Relaxed structures from a DFT study of interstitial H near the interface of amorphous Al2O3 on amorphous InGa3Zn2O8

They can include metastable forms and reference structures, such as a clean host or a free molecule. Learned potentials proposed many of the starting structures, and made any amorphous part.

A periodic cell (Al104Ga60HIn20O316Zn40, net moment 1 μB), relaxed in HSE06:
541
Lattice="11 11 0 -11 11 0 0 0 25.3497" pbc="T T T"
Ga -2.625 3.937 0.223
O -3.132 9.373 0.222
O 7.861 9.364 0.233
Ga -2.643 14.937 0.222
O 0.281 9.914 0.274
O 0.277 20.91 0.288
In 2.525 3.907 0.407
In 2.53 14.897 0.395
O -5.37 7.195 0.731
O 5.595 7.2 0.695
Zn -3.461 11.316 0.696
Zn 7.523 11.304 0.686
Zn -7.413 11.692 0.671
Zn 3.601 11.68 0.666
Ga -1.413 9.093 0.914
Ga -5.465 16.246 0.948
Ga 5.542 16.24 0.935
Ga -1.42 20.09 0.937
Ga 3.448 7.345 0.976
Ga 3.428 18.331 0.979
O -2.041 5.488 1.142
O 3.681 5.474 1.121
O -2.06 16.491 1.147
O 3.686 16.467 1.112
In -0.015 6.198 1.227
O 1.519 7.728 1.171
O -5.212 14.196 1.194
O 5.792 14.179 1.196
In -0.03 17.196 1.24
O 1.507 18.72 1.182
O -2.024 2.855 1.603
O -2.02 13.859 1.594
O 0.344 1.004 1.738
Zn -0.078 2.888 1.653
O -7.723 10.135 1.744
O 3.292 10.12 1.736
O 0.348 12.004 1.74
O -8.028 13.313 1.669
O 2.976 13.306 1.662
Zn -0.074 13.889 1.659
Zn -9.562 9.698 1.893
Zn 1.446 9.701 1.881
O -2.018 10.548 2.136
O 8.979 10.544 2.147
O 6.272 11.338 2.183
O -4.718 11.358 2.187
O 0.754 4.483 2.323
O -1.126 7.802 2.305
O 0.73 15.49 2.345
O -1.127 18.8 2.341
Ga -4.957 13.102 2.607
Ga 6.039 13.083 2.606
O -7.071 7.823 2.734
O -5.011 5.5 2.771
Zn -2.687 6.409 2.764
O 3.932 7.821 2.755
O -5.016 16.52 2.782
Zn -2.7 17.416 2.769
O -3.748 7.997 3.096
O 7.242 8 3.096
Ga -0.711 11.389 3.13
Ga 10.293 11.389 3.128
Zn -2.339 3.653 3.284
Ga -5.385 7.282 3.274
Ga 5.61 7.291 3.328
Zn -2.319 14.678 3.27
Ga 3.856 9.87 3.449
Ga -8.181 13.024 3.45
Ga 2.824 13.011 3.441
Ga -7.151 9.891 3.451
In -3.713 10.004 3.457
In 7.286 10.005 3.465
O 0.377 9.845 3.579
O 0.373 20.844 3.597
O -6.351 13.546 3.847
O 4.65 13.525 3.85
O 0.946 6.732 3.861
Ga -0.29 8.085 3.935
O 7.27 13.408 3.943
O -3.719 13.453 3.928
Zn -6.231 15.581 3.903
Zn 4.775 15.56 3.886
O 0.954 17.736 3.897
Ga -0.284 19.084 3.97
Ga 1.257 4.823 4.062
O -8.134 11.366 4.141
O 2.874 11.352 4.125
Ga 1.26 15.826 4.073
O -1.004 1.818 4.293
O -2.325 5.224 4.298
Zn 2.792 7.136 4.293
O -1 12.835 4.284
O -2.311 16.24 4.305
Zn 2.817 18.133 4.269
O 5.421 9.744 4.39
O -5.581 9.761 4.378
O 1.753 2.962 4.564
O 1.759 13.951 4.558
O 3.105 16.203 4.648
O 3.096 5.213 4.66
O -2.387 10.674 4.941
O -8.047 8.916 4.993
O 2.959 8.912 5.014
O 8.606 10.646 4.966
O -5.875 7.208 5.105
Zn -9.397 10.335 5.119
Zn 1.606 10.338 5.104
O 5.145 7.202 5.153
Ga -2.706 12.516 5.198
Ga 8.301 12.49 5.219
O -1.001 8.007 5.585
Ga -5.543 13.45 5.555
Ga 5.478 13.43 5.554
O -5.103 15.25 5.618
O 5.891 15.236 5.6
O -0.943 19.017 5.655
O 0.506 4.702 5.797
O 0.526 15.692 5.813
Zn -0.326 2.924 5.864
Ga -6.389 8.836 5.934
Zn -0.31 13.91 5.859
Ga 4.61 8.829 5.964
O 6.641 12.143 6.142
O -4.375 12.151 6.091
In -3.216 4.97 6.197
In -3.197 15.965 6.201
Zn 4.808 5.848 6.426
Zn 4.787 16.849 6.37
O -2.263 2.841 6.492
In 2.418 3.874 6.506
O -2.26 13.843 6.5
In 2.445 14.829 6.487
Zn -0.278 6.344 6.561
Zn -0.24 17.32 6.602
In 9.101 9.543 6.714
In -1.896 9.563 6.681
O 0.592 10.276 6.685
O -6.985 13.434 6.718
O 4.045 13.409 6.731
O 0.608 21.282 6.719
O -6.484 10.427 6.964
O 4.537 10.407 6.997
O -3.926 9.166 7.211
O 7.091 9.141 7.253
Ga -4.714 10.807 7.344
O 0.933 2.49 7.448
O 1.354 7.038 7.405
Ga 6.304 10.787 7.39
O 0.962 13.474 7.429
O -1.822 5.697 7.453
O -1.815 16.71 7.459
O 1.312 18.046 7.543
O -4.713 5.989 7.613
O 3.623 5.067 7.734
O -6.787 8.027 7.729
Ga 0.875 8.723 7.743
Zn -9.521 11.631 7.75
O 3.625 16.055 7.702
O -4.682 16.973 7.662
O 4.232 8.01 7.776
Zn 1.46 11.587 7.774
Ga 0.859 19.75 7.81
O -2.124 11.23 8.092
O 8.839 11.238 8.077
O -0.89 8.71 8.341
Ga -6.591 12.904 8.423
Ga 4.421 12.882 8.444
In -2.97 13.194 8.479
In 8.008 13.185 8.461
O -0.887 19.869 8.508
Ga -7.149 9.758 8.631
Zn 2.87 6.684 8.662
In -4.853 7.798 8.737
Ga 3.855 9.741 8.668
O 6.1 12.125 8.715
O -4.907 12.152 8.661
Zn 2.896 17.672 8.695
In 6.187 7.786 8.795
O 2.034 9.453 8.927
O -7.881 11.713 8.864
O 3.128 11.693 8.876
Ga 5.403 15.802 8.895
O -3.922 3.957 9.024
O -8.943 9.452 8.964
Ga -5.536 15.799 8.96
O -3.861 14.968 9.113
Ga 0.344 2.727 9.227
Zn -2.25 5.081 9.213
Ga 0.379 13.741 9.193
Zn -2.225 16.164 9.24
O -1.388 3.18 9.516
O -1.336 14.225 9.522
O -5.548 9.672 9.613
O 5.469 9.652 9.643
O 0.267 11.858 9.628
O -6.522 14.27 9.642
O 4.454 14.266 9.645
O 0.244 0.853 9.685
O 1.607 3.925 9.841
Ga -1.546 7.825 9.776
Ga 9.586 10.908 9.776
Ga -1.425 10.982 9.833
O -6.203 6.269 9.9
O -3.254 7.202 9.897
O 1.589 14.938 9.881
O 4.911 6.269 9.975
O -3.173 18.238 9.962
Ga -1.465 18.891 9.956
O -0.921 6.199 10.3
Zn -9.086 11.024 10.353
Zn 1.91 11.027 10.358
O -0.844 17.23 10.358
Zn -4.746 11.243 10.529
O -2.841 12.044 10.509
O 2.173 6.867 10.613
Zn 6.263 11.211 10.581
O 8.199 11.963 10.566
Ga 3.083 3.322 10.833
O -1.278 9.391 10.849
Ga 3.066 14.304 10.843
O 2.233 17.857 10.769
O -1.206 20.467 11.012
In 0.738 5.394 11.133
O 2.977 9.799 11.344
In 0.758 16.365 11.279
O -8.061 9.801 11.384
O -8.582 12.742 11.531
O 2.422 12.724 11.553
In -1.845 13.658 11.596
In -1.896 2.553 11.658
Zn -3.318 6.238 11.679
Ga 4.25 17.391 11.687
Ga 4.431 6.355 11.758
Zn -3.18 17.326 11.783
Ga 2.22 8.258 11.86
O -0.062 3.512 11.97
O 3.599 4.634 12.039
O -5.733 12.029 12.028
Ga 2.168 19.301 11.986
O -2.837 4.417 12.13
O 5.297 12.005 12.082
O 0.004 14.512 12.144
O 3.494 15.639 12.056
O -2.748 15.49 12.196
O -5.06 6.895 12.339
O 6.059 6.933 12.421
O -0.728 11.93 12.423
Ga -1.187 8.888 12.643
Zn -7.346 11.149 12.551
Zn 3.63 11.163 12.558
O -0.715 1.076 12.841
Ga 1.067 1.53 12.828
Ga 0.996 12.495 12.787
O -2.603 7.732 12.858
O 0.608 8.223 12.879
Ga -1.164 20.115 12.874
O 3.483 7.447 12.986
O 3.461 18.484 13.047
O -2.525 18.87 12.974
O 0.588 19.302 13.032
O 0.688 5.576 13.242
Ga 6.176 12.836 13.425
Ga -4.86 12.868 13.361
O -3.014 13.019 13.417
O 0.604 16.619 13.375
Ga -4.342 8.204 13.469
O 1.921 11.027 13.535
Ga 6.725 8.265 13.558
O -9.04 11.068 13.551
O 8.023 13.1 13.626
Al 0.058 4.02 13.681
O 5.991 14.649 13.694
O -4.967 14.67 13.719
Al -3.185 4.072 13.829
Zn 4.146 4.162 13.787
O -4.464 10.005 13.751
O 6.56 10.056 13.813
Zn 4.161 15.2 13.773
Al 0.13 15.015 13.927
Al -3.141 15.076 13.864
O 1.294 2.835 14.068
Ga -1.713 11.747 14.141
Al 0.742 6.999 14.202
O -1.391 9.872 14.161
O 1.179 13.619 14.184
Al 0.676 18.053 14.336
O 9.717 10.035 14.461
O -1.453 4.041 14.586
Ga 9.44 11.949 14.598
O -1.477 14.84 14.689
O -3.508 5.59 14.788
Al 3.749 7.496 14.837
O -3.45 16.608 14.812
Al -7.26 7.523 14.863
O 4.238 5.712 15.043
O -5.208 7.612 15.088
O 5.791 7.619 15.105
O -7.6 9.329 15.119
O 3.336 9.288 15.117
O -5.483 12.36 15.087
O 5.524 12.368 15.139
O 4.201 16.723 15.057
O 2.097 6.772 15.248
O -0.671 7.26 15.184
Al -8.965 10.491 15.186
Al 1.998 10.498 15.187
Al -4.541 10.825 15.288
O 2.087 17.844 15.311
Al 6.483 10.853 15.354
O -0.688 18.301 15.389
O 3.329 3.439 15.496
O 3.318 14.449 15.514
Al -5.113 5.805 15.644
Al -5.081 16.791 15.634
Al -2.206 6.471 15.696
Al -1.064 8.986 15.677
Al 1.464 2.522 15.848
H -0.516 12.325 15.836
Al -2.265 17.55 15.821
O -0.444 1.919 15.888
Al 2.57 5.123 15.889
O -2.943 11.307 15.881
O 8.08 11.386 15.93
Al 1.645 13.581 15.922
O 0.866 15.335 15.866
Al 2.548 16.182 15.892
O 0.572 9.727 16.035
Al -1.033 20.026 15.98
O 0.876 4.286 16.091
O -2.664 8.208 16.073
O 8.269 8.28 16.127
O -8.679 11.984 16.06
O 2.359 11.967 16.091
O 0.703 20.676 16.062
Al -6.168 13.704 16.159
Al 4.832 13.708 16.189
Al -1.116 3.587 16.394
O -5.231 9.796 16.512
O 5.73 9.817 16.535
O -0.175 12.998 16.463
Al -1.109 14.638 16.497
O -5.109 15.121 16.494
O 5.855 15.144 16.497
Al -4.34 8.231 16.723
Al 6.588 8.238 16.764
Al -6.892 9.369 16.761
Al 4.066 9.364 16.752
O -1.944 5.197 16.917
O -2.834 2.888 16.953
O 4.116 7.649 17.01
O -6.913 7.655 17.016
O -2.785 13.861 17.006
O -1.945 16.209 16.968
O -4.243 6.396 17.169
O -4.216 17.392 17.167
Al -3.609 4.434 17.361
Al -2.945 12.169 17.443
Al -3.598 15.399 17.396
Al 8.058 12.231 17.491
O 2.703 5.319 17.626
O -8.046 10.226 17.649
O 2.894 10.183 17.648
O 2.653 16.339 17.634
O 4.42 12.939 17.679
O -6.596 12.961 17.657
O 1.63 2.557 17.812
Al 1.118 9.634 17.805
O 1.762 13.666 17.848
Al 1.204 20.653 17.79
Al -8.227 12.054 17.927
Al 2.775 12.029 17.961
O -0.725 20.144 18.12
O -0.605 3.486 18.22
Al 2.944 6.993 18.153
O 1.483 7.956 18.193
Al 2.937 18.004 18.18
Al 1.256 4.367 18.258
O -0.656 9.146 18.318
O -4.379 11.621 18.325
O 6.641 11.62 18.343
O -0.543 14.567 18.292
O 1.493 19.003 18.276
Al 1.31 15.378 18.432
O 6.9 8.541 18.489
O -4.055 8.558 18.451
O -1.561 11.827 18.495
O 9.462 11.847 18.495
Al 0.026 12.844 18.469
Al 0.023 1.833 18.57
O 0.206 5.759 18.596
O -10.018 11.226 18.613
O 1.001 11.272 18.584
O 0.238 16.79 18.642
Al -3.654 6.856 18.928
Al -3.657 17.851 18.948
Al -1.437 5.081 18.972
Al -0.16 7.467 18.985
Al -1.419 16.111 19.006
Al -0.15 18.483 18.995
O -3.4 4.798 19.08
O -1.917 6.873 19.097
O -3.391 15.811 19.104
O -1.911 17.904 19.102
Al -5.762 12.572 19.207
Al 5.245 12.554 19.229
Al -4.525 10.08 19.377
Al 6.471 10.076 19.423
Al -1.457 10.298 19.406
Al 9.565 10.284 19.354
O 4.799 9.385 19.647
O -6.173 9.371 19.656
O 3.517 11.926 19.686
O -7.495 11.957 19.665
O 3.556 6.831 19.782
O 3.559 17.823 19.8
O 1.959 4.28 20.047
O -4.939 6.466 20.091
O 6.049 6.455 20.099
O -4.938 13.929 20.128
O 6.053 13.937 20.138
O 1.989 15.302 20.134
O -2.964 10.086 20.246
O 8.076 10.085 20.223
O 0.576 12.951 20.228
O 0.566 1.913 20.278
Al -9.917 11.169 20.497
Al 1.051 11.209 20.485
Al -4.77 15.716 20.535
Al 6.243 15.725 20.524
Al -5.992 7.855 20.65
Al 4.997 7.856 20.624
O -8.789 9.772 20.615
O 2.139 9.767 20.589
O -5.192 11.484 20.624
O 5.858 11.487 20.638
O -1.122 4.715 20.692
O 0.279 7.502 20.702
Al 3.822 10.445 20.688
Al -7.111 10.501 20.679
O -1.128 15.753 20.723
O 0.281 18.529 20.716
Al 3.026 5.511 20.802
O -0.504 10.429 20.839
O -0.461 21.341 20.788
Al 3.047 16.541 20.874
Al 1.408 3.071 21.229
Al 1.401 14.053 21.262
O 4.452 4.609 21.378
O 4.477 15.635 21.415
Al 0.151 5.832 21.545
Al 1.804 8.171 21.538
Al -4.338 12.836 21.481
Al 6.679 12.851 21.478
O -4.664 8.597 21.642
O 6.344 8.631 21.574
Al 0.146 16.856 21.576
Al 1.825 19.182 21.558
O 1.912 6.275 21.931
O -7.31 8.218 21.896
O 3.677 8.268 21.868
Al -3.304 9.583 21.908
Al 7.713 9.591 21.888
O -3.724 4.9 22.036
O -2.665 13.367 21.98
O 8.348 13.366 21.981
O -3.731 15.897 22.04
O 1.898 17.293 21.97
Al -2.039 4.239 22.154
O -8.227 13.461 22.244
Al -2.05 15.228 22.162
O -9.903 11.413 22.291
O 1.107 11.455 22.284
O 2.789 13.474 22.259
O 0.528 4.015 22.396
O 0.516 15.006 22.413
O -6.988 10.953 22.487
O 4.005 10.953 22.474
Al -0.281 10.22 22.617
Al -0.282 21.193 22.603
O -1.811 9.076 22.732
Al -6.784 14.402 22.652
Al 4.238 14.402 22.661
O -1.808 20.07 22.725
O -1.12 6.044 22.777
O -5.293 13.471 22.841
O 5.722 13.462 22.848
O -1.11 17.051 22.818
O -3.805 11.118 22.857
O 7.217 11.105 22.862
O 0.908 8.865 23.042
Al -8.428 11.84 23.042
Al 2.583 11.851 23.046
O 0.907 19.852 23.056
Al -4.343 5.787 23.447
O 5.081 6.432 23.39
Al -4.356 16.793 23.44
O -5.91 6.42 23.462
Al -1.664 7.489 23.544
Al -6.699 7.94 23.494
Al 4.288 7.948 23.465
Al -5.532 10.825 23.526
Al 5.476 10.829 23.497
Al -2.475 12.382 23.466
Al 8.532 12.373 23.464
Al -1.674 18.495 23.563
O -1.669 3.782 23.942
O -0.971 11.504 23.889
O 10.031 11.489 23.881
O -1.68 14.776 23.948
O -3.333 7.124 24.038
O -3.349 18.133 24.03
Al 0.096 3.985 24.063
O 5.466 9.169 24.125
Al 0.084 14.993 24.077
O -5.536 9.169 24.162
O -6.894 14.499 24.412
O 4.122 14.492 24.419
O -8.035 8.045 24.643
O 2.966 8.044 24.627
O -8.845 11.57 24.695
O 2.16 11.574 24.697
O -4.297 4.596 24.829
Al 1.135 8.411 24.776
Al -5.24 13.607 24.762
Al 5.775 13.596 24.767
O -4.312 15.61 24.827
Al 1.128 19.409 24.791
O -5.828 11.88 24.904
O 5.183 11.867 24.893
O -3.422 12.927 24.867
O 7.59 12.918 24.868
O 0.977 5.166 25.006
O -0.647 7.72 24.981
O 0.972 16.167 25.023
O -0.664 18.726 25.006
O 0.564 2.609 25.067
Al -4.343 8.2 25.062
Al 6.643 8.21 25.051
O 0.57 13.616 25.074
Al 0.445 0.765 25.22
Al 0.45 11.773 25.225
